Relaxed point defects in Rb2AsI5 (I4mm)

Each is one defect in a periodic cell, named by the atoms that it adds and removes. Nearby atoms may have rearranged, and its site needn't be the most stable one. Unless it was free, the lattice is the bulk crystal's, which may come from another functional.

Te in place of one I atom (As6I29Rb12Te, charge -1), relaxed in r2SCAN+rVV10:
48
Lattice="-8.4561 0 9.9891 -8.4561 0 -9.9891 -4.228 -12.6841 -4.9945" pbc="T T T"
I -10.63 -10.666 -12.503
Rb -12.556 -8.425 -9.984
I -14.905 -10.411 -7.551
As -8.471 -8.456 -7.623
As -8.433 -0.006 -7.63
I -6.415 -10.475 -7.516
I -10.477 -6.409 -7.362
I -10.432 -2.059 -7.377
I -10.426 -10.454 -7.296
Te -12.758 -12.672 -5.547
I -12.897 -4.122 -5.256
Rb -16.729 -12.673 -4.974
Rb -12.769 -8.543 -4.979
Rb -8.321 -4.234 -4.989
I -10.597 -10.603 -2.66
I -10.642 -6.244 -2.685
As -12.697 -4.244 -2.704
As -4.235 -4.239 -2.632
I -14.749 -10.612 -2.508
I -14.742 -6.333 -2.506
I -10.702 -2.253 -2.497
I -2.194 -2.209 -2.459
I -6.237 -6.301 -2.419
I -6.223 -10.674 -2.316
I -6.208 -2.27 -2.295
I -14.714 -2.211 -2.316
I -8.656 -8.506 -0.279
I -16.989 -8.451 -0.191
Rb -12.654 -8.492 -0.069
Rb -16.9 -4.32 -0.005
Rb -8.534 -4.177 0.012
Rb -4.206 -0.001 0.059
As -8.447 -0.006 1.917
As -8.46 -8.437 2.275
I -6.434 -6.409 2.344
I -6.358 -2.064 2.334
I -14.838 -2.013 2.417
I -14.813 -6.381 2.452
I -10.53 -6.386 2.487
I -10.506 -2.096 2.468
I -10.459 -10.495 2.639
I -12.806 -12.642 4.8
I -12.748 -4.148 4.8
Rb -8.435 -4.194 4.94
Rb -12.558 -0.005 4.927
Rb -12.67 -8.415 4.975
Rb -4.381 -0.02 4.962
I -10.57 -6.307 7.374

Te in place of one I atom (As6I29Rb12Te, charge +1), relaxed in r2SCAN+rVV10:
48
Lattice="-8.4561 0 9.9891 -8.4561 0 -9.9891 -4.228 -12.6841 -4.9945" pbc="T T T"
I -10.593 -10.662 -12.507
Rb -16.89 -12.68 -9.995
Rb -12.78 -8.377 -10.043
Rb -8.536 -4.119 -10.033
I -8.905 -8.798 -9.927
As -8.423 -0.061 -7.656
I -14.946 -10.405 -7.506
As -8.419 -8.358 -7.451
I -6.517 -6.526 -7.455
I -6.543 -10.519 -7.398
I -10.418 -2.075 -7.412
I -10.528 -6.436 -7.321
I -11.075 -11.043 -6.599
I -12.844 -4.268 -5.156
Rb -17.043 -12.476 -5.129
Rb -8.477 -4.172 -4.953
Rb -12.921 -8.251 -4.875
As -4.12 -4.234 -2.875
I -6.138 -6.295 -2.81
As -12.478 -12.472 -2.68
I -10.581 -10.59 -2.601
As -12.685 -4.165 -2.596
I -6.157 -2.262 -2.556
I -10.63 -2.122 -2.646
I -10.65 -6.2 -2.503
I -6.209 -10.725 -2.413
I -14.658 -10.545 -2.371
I -14.687 -2.134 -2.438
I -14.726 -6.184 -2.172
I -8.351 -8.363 -0.378
Rb -8.264 -4.363 -0.18
Te -8.691 -0.205 -0.232
Rb -12.598 -8.436 -0.047
Rb -4.044 -0.184 0.067
I -10.396 -1.925 1.699
As -8.497 -8.423 2.184
I -10.533 -10.47 2.297
I -10.536 -6.389 2.344
I -14.833 -2.076 2.416
I -6.474 -6.385 2.464
I -6.354 -1.944 2.534
I -12.446 -4.08 4.544
I -12.689 -12.655 4.765
Rb -12.595 -0.071 4.889
Rb -12.542 -8.603 4.966
Rb -8.345 -4.25 5.003
I -10.543 -6.285 7.406
I -10.578 -2.187 7.424

Te in place of one I atom (As6I29Rb12Te, charge +3), relaxed in r2SCAN+rVV10:
48
Lattice="-8.4561 0 9.9891 -8.4561 0 -9.9891 -4.228 -12.6841 -4.9945" pbc="T T T"
I -10.744 -10.674 -12.275
Rb -12.837 -8.458 -9.879
Rb -8.564 -3.979 -9.95
As -8.32 -8.346 -7.789
I -10.446 -6.416 -7.631
As -8.526 -0.022 -7.549
I -10.543 -2.065 -7.406
I -6.496 -2.074 -7.428
I -6.471 -6.529 -7.312
I -14.943 -6.415 -7.286
I -10.576 -10.572 -7.058
I -14.724 -10.579 -6.996
Te -12.641 -12.653 -6.735
I -12.609 -4.098 -5.118
Rb -17.227 -12.671 -4.877
Rb -4.354 -8.8 -4.887
Rb -12.581 -8.127 -4.93
Rb -8.576 -4.2 -4.919
I -14.581 -10.738 -2.85
I -10.665 -10.744 -2.876
As -4.066 -4.406 -2.745
I -6.2 -6.319 -2.596
As -12.819 -4.26 -2.56
I -2.203 -6.248 -2.477
I -14.721 -2.13 -2.452
I -10.701 -6.232 -2.366
I -6.319 -10.693 -2.282
I -14.675 -6.119 -2.268
I -6.373 -2.048 -2.264
I -10.511 -2.023 -2.106
I -16.796 -8.491 -0.371
Rb -12.566 -8.798 -0.148
I -8.473 -8.457 -0.068
Rb -8.36 -4.537 0.025
Rb -3.891 -0.013 -0.02
As -8.393 -0.009 1.448
I -6.427 -1.984 2.007
I -10.355 -1.992 2.079
I -14.884 -10.526 2.357
I -10.487 -10.533 2.544
As -8.596 -8.391 2.507
I -10.456 -6.558 2.975
I -12.739 -4.093 4.691
Rb -12.509 -0.054 4.811
I -12.756 -12.651 4.853
Rb -8.316 -3.862 4.852
Rb -4.421 -0.035 4.878
I -10.62 -2.221 7.395

Te in place of one I atom (As6I29Rb12Te, atomic moments summing to 0.6 μB), relaxed in r2SCAN+rVV10:
48
Lattice="-8.4561 0 9.9891 -8.4561 0 -9.9891 -4.228 -12.6841 -4.9945" pbc="T T T"
I -10.636 -10.656 -12.482
Rb -12.605 -8.469 -9.934
As -8.393 -8.446 -7.712
As -8.439 -0.012 -7.616
I -14.848 -10.51 -7.46
I -10.36 -10.415 -7.387
I -10.4 -6.398 -7.45
I -10.426 -2.044 -7.384
I -12.849 -4.159 -5.304
Rb -8.289 -12.605 -4.967
Rb -4.288 -8.506 -4.962
Rb -12.657 -8.375 -5.047
Rb -8.349 -4.224 -4.972
I -14.713 -10.672 -2.748
As -12.739 -4.232 -2.741
I -10.612 -10.627 -2.621
I -14.785 -6.309 -2.599
I -10.678 -6.255 -2.603
As -4.215 -4.232 -2.603
I -2.223 -6.223 -2.532
I -10.748 -2.263 -2.509
I -2.19 -2.207 -2.451
I -6.24 -6.283 -2.406
I -14.77 -2.218 -2.413
I -6.216 -10.673 -2.282
I -6.313 -2.142 -2.309
Te -8.496 -0.012 -0.505
I -16.897 -8.464 -0.289
I -8.625 -8.478 -0.196
Rb -12.668 -8.487 -0.102
Rb -8.583 -4.36 -0.018
Rb -16.892 -4.278 -0.005
Rb -12.734 -0.068 -0.013
As -8.433 -0.019 2.058
I -6.392 -2.053 2.184
I -14.811 -10.484 2.39
As -8.484 -8.447 2.369
I -14.747 -6.384 2.389
I -6.434 -6.436 2.411
I -10.502 -2.101 2.42
I -14.871 -2.049 2.395
I -10.48 -10.502 2.587
I -10.483 -6.463 2.694
I -12.793 -12.615 4.809
I -12.824 -4.097 4.827
Rb -8.393 -4.142 4.943
Rb -12.611 -0.005 4.916
Rb -4.345 -0.025 4.974

Te in place of one I atom (As6I29Rb12Te, charge +2, atomic moments summing to 0.6 μB), relaxed in r2SCAN+rVV10:
48
Lattice="-8.4561 0 9.9891 -8.4561 0 -9.9891 -4.228 -12.6841 -4.9945" pbc="T T T"
I -10.738 -10.647 -12.361
Rb -12.751 -8.498 -9.863
Rb -8.427 -4.106 -9.929
As -8.351 -8.392 -7.76
I -10.403 -6.392 -7.595
As -8.514 -0.018 -7.56
I -14.929 -6.431 -7.373
I -10.514 -2.051 -7.449
I -6.48 -2.043 -7.391
I -10.427 -10.435 -7.299
I -14.717 -10.624 -6.962
Te -12.647 -12.672 -6.382
I -12.655 -4.121 -5.19
Rb -8.163 -12.63 -5.026
Rb -12.582 -8.155 -4.962
Rb -4.389 -8.713 -4.914
Rb -8.539 -4.246 -4.936
I -10.665 -10.704 -2.877
I -14.628 -10.74 -2.822
As -4.035 -4.368 -2.65
As -12.79 -4.224 -2.619
I -6.168 -6.315 -2.522
I -14.778 -6.186 -2.47
I -2.173 -6.227 -2.466
I -14.748 -2.15 -2.455
I -2.138 -2.225 -2.497
I -10.733 -6.245 -2.378
I -6.316 -10.695 -2.288
I -10.689 -2.176 -2.277
I -6.403 -2.027 -2.18
I -16.85 -8.549 -0.336
Rb -16.772 -12.672 -0.134
Rb -12.692 -8.668 -0.143
I -8.498 -8.491 -0.081
Rb -8.42 -4.507 0.008
Rb -12.967 -0.033 0.094
As -8.413 -0.018 1.546
I -6.408 -2 2.034
I -10.404 -2.049 2.101
I -14.836 -10.5 2.399
As -8.597 -8.392 2.492
I -14.802 -6.441 2.489
I -10.496 -10.515 2.559
I -10.451 -6.542 2.949
I -12.744 -12.65 4.85
I -12.741 -4.041 4.797
Rb -8.298 -3.934 4.885
Rb -4.406 -0.073 4.896
